Relaxed crystal structures

K2LaTa2O7 (I4/mmm), relaxed in r2SCAN:
{"group": "I4/mmm", "cell": {"a": 4.004, "c": 21.676}, "sites": [["K", "4e", 0, 0, 0.1927], ["La", "2a", 0, 0, 0], ["Ta", "4e", 0, 0, 0.4032], ["O", "2b", 0, 0, 0.5], ["O", "4e", 0, 0, 0.3178], ["O", "8g", 0, 0.5, 0.0833]]}

TaV4Mn5 (I4/mmm), relaxed in r2SCAN:
{"group": "I4/mmm", "cell": {"a": 4.242, "c": 30.091}, "sites": [["V", "2a", 0, 0, 0], ["V", "2b", 0, 0, 0.5], ["Ta", "4e", 0, 0, 0.0999], ["V", "4e", 0, 0, 0.2002], ["V", "4e", 0, 0, 0.2996], ["V", "4e", 0, 0, 0.3998], ["Mn", "8g", 0, 0.5, 0.0489], ["Mn", "8g", 0, 0.5, 0.1518], ["Mn", "4d", 0, 0.5, 0.25]]}

KNaTa2O6 (I4/mmm), relaxed in r2SCAN:
{"group": "I4/mmm", "cell": {"a": 5.612, "c": 15.868}, "sites": [["K", "4e", 0, 0, 0.1252], ["Na", "4e", 0, 0, 0.3766], ["Ta", "4c", 0, 0.5, 0], ["Ta", "4d", 0, 0.5, 0.25], ["O", "8g", 0, 0.5, 0.125], ["O", "8h", 0.2523, 0.2523, 0], ["O", "8f", 0.25, 0.25, 0.25]]}

Na2TaWO6 (I4/mmm), relaxed in r2SCAN:
{"group": "I4/mmm", "cell": {"a": 5.532, "c": 15.625}, "sites": [["Na", "4c", 0, 0.5, 0], ["Na", "4d", 0, 0.5, 0.25], ["Ta", "4e", 0, 0, 0.1253], ["W", "4e", 0, 0, 0.3754], ["O", "2a", 0, 0, 0], ["O", "2b", 0, 0, 0.5], ["O", "4e", 0, 0, 0.2524], ["O", "16m", 0.2531, 0.2531, 0.125]]}

NaTaWO6 (I4/mmm), relaxed in r2SCAN:
{"group": "I4/mmm", "cell": {"a": 5.47, "c": 15.517}, "sites": [["Na", "4c", 0, 0.5, 0], ["Ta", "4e", 0, 0, 0.1266], ["W", "4e", 0, 0, 0.3726], ["O", "2a", 0, 0, 0], ["O", "2b", 0, 0, 0.5], ["O", "4e", 0, 0, 0.2537], ["O", "16m", 0.2543, 0.2543, 0.1202]]}

K2TaWO6 (I4/mmm), relaxed in r2SCAN:
{"group": "I4/mmm", "cell": {"a": 5.598, "c": 15.812}, "sites": [["K", "4c", 0, 0.5, 0], ["K", "4d", 0, 0.5, 0.25], ["Ta", "4e", 0, 0, 0.1251], ["W", "4e", 0, 0, 0.3753], ["O", "2a", 0, 0, 0], ["O", "2b", 0, 0, 0.5], ["O", "4e", 0, 0, 0.2525], ["O", "16m", 0.2533, 0.2533, 0.125]]}

TaNi8 (I4/mmm), relaxed in r2SCAN:
{"group": "I4/mmm", "cell": {"a": 7.534, "c": 3.538}, "sites": [["Ta", "2a", 0, 0, 0], ["Ni", "8h", 0.3303, 0.3303, 0], ["Ni", "8i", 0.3369, 0, 0]]}
